Relaxed structures: Fm-3m Ag(111) on Pmn21 Ag3PSe4(010)

14 cells of Ag(111) on 2 of Ag3PSe4(010), with [2-31] along [100]; the film is strained by +4.4% and +3.1% in the plane and −2.8% along its normal. The learned potential PET-MAD placed the film on the substrate, for up to three pairs of terminations. DFT then relaxed up to 6 Å on each side of the interface, with the rest of the substrate held and the rest of the film rigid, and the same atoms of each slab alone.

The interface (Ag118P16Se64), relaxed in r2SCAN+rVV10:
198
Lattice="0 7.9721 0 -13.6347 0 0 0 0 51.2" pbc="T T F"
Se -9.807 1.784 6.624
Se -2.989 1.784 6.624
Se -9.803 6.195 6.623
Se -2.985 6.195 6.623
Se -12.723 7.962 7.613
Se -5.905 7.962 7.613
P -10.497 0.003 7.768
P -3.679 0.003 7.768
Ag -7.552 2.116 7.769
Ag -0.735 2.116 7.769
Ag -7.555 5.837 7.756
Ag -0.737 5.837 7.756
Ag -9.965 3.989 8.128
Ag -3.147 3.989 8.128
Se -12.836 3.983 8.656
Se -6.019 3.983 8.656
Se -9.579 0.003 9.827
Se -2.762 0.003 9.827
Ag -6.838 0 10.098
Ag -0.02 0 10.098
P -7.016 3.987 10.638
P -0.199 3.987 10.638
Se -9.247 3.985 10.66
Se -2.43 3.985 10.66
Ag -10.624 1.806 11.392
Ag -3.807 1.806 11.392
Ag -10.624 6.166 11.392
Ag -3.807 6.166 11.392
Se -13.167 2.17 11.719
Se -6.349 2.17 11.719
Se -13.167 5.802 11.719
Se -6.349 5.802 11.719
Se -9.758 1.816 13.928
Se -2.941 1.816 13.928
Se -9.758 6.157 13.928
Se -2.941 6.157 13.928
Ag -7.216 2.18 14.256
Ag -0.399 2.18 14.256
Ag -7.216 5.792 14.256
Ag -0.399 5.792 14.256
Se -12.659 0 15.004
P -10.439 0 15.048
Se -5.842 0 15.004
P -3.622 0 15.048
Ag -10.229 3.986 15.373
Ag -3.412 3.986 15.373
Se -12.914 3.986 15.748
Se -6.097 3.986 15.748
Se -9.505 0 17.065
Se -2.688 0 17.065
Ag -6.821 0 17.44
Ag -0.003 0 17.44
Se -9.251 3.986 17.809
P -7.031 3.986 17.766
Se -2.433 3.986 17.809
P -0.213 3.986 17.766
Ag -10.624 1.806 18.558
Ag -3.807 1.806 18.558
Ag -10.624 6.166 18.558
Ag -3.807 6.166 18.558
Se -13.167 2.17 18.885
Se -6.349 2.17 18.885
Se -13.167 5.802 18.885
Se -6.349 5.802 18.885
Se -9.758 1.816 21.094
Se -2.941 1.816 21.094
Se -9.758 6.157 21.094
Se -2.941 6.157 21.094
Ag -7.216 2.18 21.422
Ag -0.399 2.18 21.422
Ag -7.216 5.792 21.422
Ag -0.399 5.792 21.422
Se -12.659 0 22.17
P -10.439 0 22.214
Se -5.842 0 22.17
P -3.622 0 22.214
Ag -10.229 3.986 22.539
Ag -3.412 3.986 22.539
Se -12.914 3.986 22.914
Se -6.097 3.986 22.914
Se -9.505 0 24.231
Se -2.688 0 24.231
Ag -6.821 0 24.606
Ag -0.003 0 24.606
P -7.031 3.986 24.931
P -0.213 3.986 24.931
Se -9.251 3.986 24.975
Se -2.433 3.986 24.975
Ag -10.624 1.806 25.723
Ag -3.807 1.806 25.723
Ag -10.624 6.166 25.723
Ag -3.807 6.166 25.723
Se -13.167 2.17 26.051
Se -6.349 2.17 26.051
Se -13.167 5.802 26.051
Se -6.349 5.802 26.051
Se -9.758 1.816 28.26
Se -2.941 1.816 28.26
Se -9.758 6.157 28.26
Se -2.941 6.157 28.26
Ag -7.216 2.18 28.588
Ag -0.399 2.18 28.588
Ag -7.216 5.792 28.588
Ag -0.399 5.792 28.588
Se -5.818 7.971 29.321
Se -12.655 0 29.388
P -10.429 0.002 29.394
P -3.591 7.968 29.391
Ag -10.17 3.974 29.706
Ag -3.287 4.026 29.765
Se -12.883 4.011 30.049
Se -6.036 3.977 30.016
Se -2.612 7.806 31.394
Se -9.483 7.929 31.416
Ag -6.801 7.96 31.737
Ag -13.589 0.369 31.825
P -7.011 4.048 32.008
P -0.195 4.049 32.065
Se -2.376 3.566 32.181
Se -9.247 4.162 32.154
Se -6.098 5.815 33.121
Ag -9.98 1.78 33.249
Se -6.426 2.148 33.208
Ag -3.332 5.809 33.205
Se -13.305 6.028 33.172
Ag -4.038 0.816 33.284
Se -12.754 2.398 33.26
Ag -10.557 6.388 33.265
Ag -8.166 2.318 35.429
Ag -9.12 5.205 35.437
Ag -1.389 6.329 35.364
Ag -7.192 7.482 35.413
Ag -10.076 0.074 35.471
Ag -12.996 0.55 35.464
Ag -2.269 1.205 35.46
Ag -11.005 2.941 35.542
Ag -0.353 3.433 35.51
Ag -3.223 4.057 35.461
Ag -6.165 4.656 35.546
Ag -4.21 7.02 35.533
Ag -5.148 1.829 35.595
Ag -11.997 5.729 35.552
Ag -0.988 0.025 37.722
Ag -6.856 1.178 37.739
Ag -7.814 4.025 37.73
Ag -0.05 5.164 37.731
Ag -2.936 5.751 37.731
Ag -8.777 6.87 37.739
Ag -3.904 0.651 37.807
Ag -9.739 1.754 37.756
Ag -12.678 2.317 37.761
Ag -1.974 2.892 37.751
Ag -4.889 3.524 37.778
Ag -10.736 4.612 37.771
Ag -5.868 6.356 37.758
Ag -11.713 7.466 37.77
Ag -5.548 0.044 40.031
Ag -8.469 0.613 40.031
Ag -11.391 1.183 40.031
Ag -0.678 1.752 40.031
Ag -3.6 2.321 40.031
Ag -6.521 2.891 40.031
Ag -9.443 3.46 40.031
Ag -12.365 4.03 40.031
Ag -1.652 4.599 40.031
Ag -4.574 5.169 40.031
Ag -7.495 5.738 40.031
Ag -10.417 6.308 40.031
Ag -13.339 6.877 40.031
Ag -2.626 7.447 40.031
Ag -10.096 0.037 42.312
Ag -13.018 0.606 42.312
Ag -2.305 1.176 42.312
Ag -5.226 1.745 42.312
Ag -8.148 2.314 42.312
Ag -11.07 2.884 42.312
Ag -0.357 3.453 42.312
Ag -3.279 4.023 42.312
Ag -6.2 4.592 42.312
Ag -9.122 5.162 42.312
Ag -12.044 5.731 42.312
Ag -1.331 6.301 42.312
Ag -4.253 6.87 42.312
Ag -7.174 7.439 42.312
Ag -1.01 0.033 44.593
Ag -3.931 0.602 44.593
Ag -6.853 1.172 44.593
Ag -9.775 1.741 44.593
Ag -12.696 2.311 44.593
Ag -1.983 2.88 44.593
Ag -4.905 3.45 44.593
Ag -7.827 4.019 44.593
Ag -10.749 4.588 44.593
Ag -0.036 5.158 44.593
Ag -2.957 5.727 44.593
Ag -5.879 6.297 44.593
Ag -8.801 6.866 44.593
Ag -11.723 7.436 44.593

The strained slab of Fm-3m Ag(111) alone (Ag70), relaxed in r2SCAN+rVV10:
70
Lattice="0 7.9721 0 -13.6347 0 0 0 0 22.4" pbc="T T F"
Ag -10.078 0.064 6.642
Ag -12.998 0.633 6.643
Ag -2.286 1.202 6.642
Ag -5.208 1.771 6.643
Ag -8.128 2.342 6.644
Ag -11.052 2.912 6.643
Ag -0.338 3.48 6.642
Ag -3.26 4.05 6.641
Ag -6.179 4.616 6.641
Ag -9.102 5.189 6.643
Ag -12.026 5.758 6.642
Ag -1.312 6.327 6.641
Ag -4.236 6.897 6.641
Ag -7.155 7.465 6.643
Ag -0.994 0.05 8.918
Ag -3.915 0.619 8.918
Ag -6.837 1.19 8.919
Ag -9.759 1.759 8.918
Ag -12.681 2.329 8.919
Ag -1.967 2.898 8.918
Ag -4.889 3.466 8.919
Ag -7.809 4.039 8.919
Ag -10.731 4.606 8.919
Ag -0.019 5.175 8.919
Ag -2.942 5.745 8.918
Ag -5.863 6.315 8.919
Ag -8.786 6.886 8.919
Ag -11.707 7.454 8.919
Ag -5.545 0.038 11.197
Ag -8.466 0.607 11.197
Ag -11.388 1.177 11.197
Ag -0.675 1.746 11.197
Ag -3.597 2.316 11.197
Ag -6.519 2.885 11.197
Ag -9.44 3.454 11.197
Ag -12.362 4.024 11.197
Ag -1.649 4.593 11.197
Ag -4.571 5.163 11.197
Ag -7.492 5.732 11.197
Ag -10.414 6.302 11.197
Ag -13.336 6.871 11.197
Ag -2.623 7.441 11.197
Ag -10.093 0.031 13.478
Ag -13.015 0.6 13.478
Ag -2.302 1.17 13.478
Ag -5.224 1.739 13.478
Ag -8.145 2.309 13.478
Ag -11.067 2.878 13.478
Ag -0.354 3.447 13.478
Ag -3.276 4.017 13.478
Ag -6.197 4.586 13.478
Ag -9.119 5.156 13.478
Ag -12.041 5.725 13.478
Ag -1.328 6.295 13.478
Ag -4.25 6.864 13.478
Ag -7.171 7.434 13.478
Ag -1.007 0.027 15.759
Ag -3.928 0.597 15.759
Ag -6.85 1.166 15.759
Ag -9.772 1.735 15.759
Ag -12.694 2.305 15.759
Ag -1.981 2.874 15.759
Ag -4.902 3.444 15.759
Ag -7.824 4.013 15.759
Ag -10.746 4.583 15.759
Ag -0.033 5.152 15.759
Ag -2.955 5.721 15.759
Ag -5.876 6.291 15.759
Ag -8.798 6.86 15.759
Ag -11.72 7.43 15.759
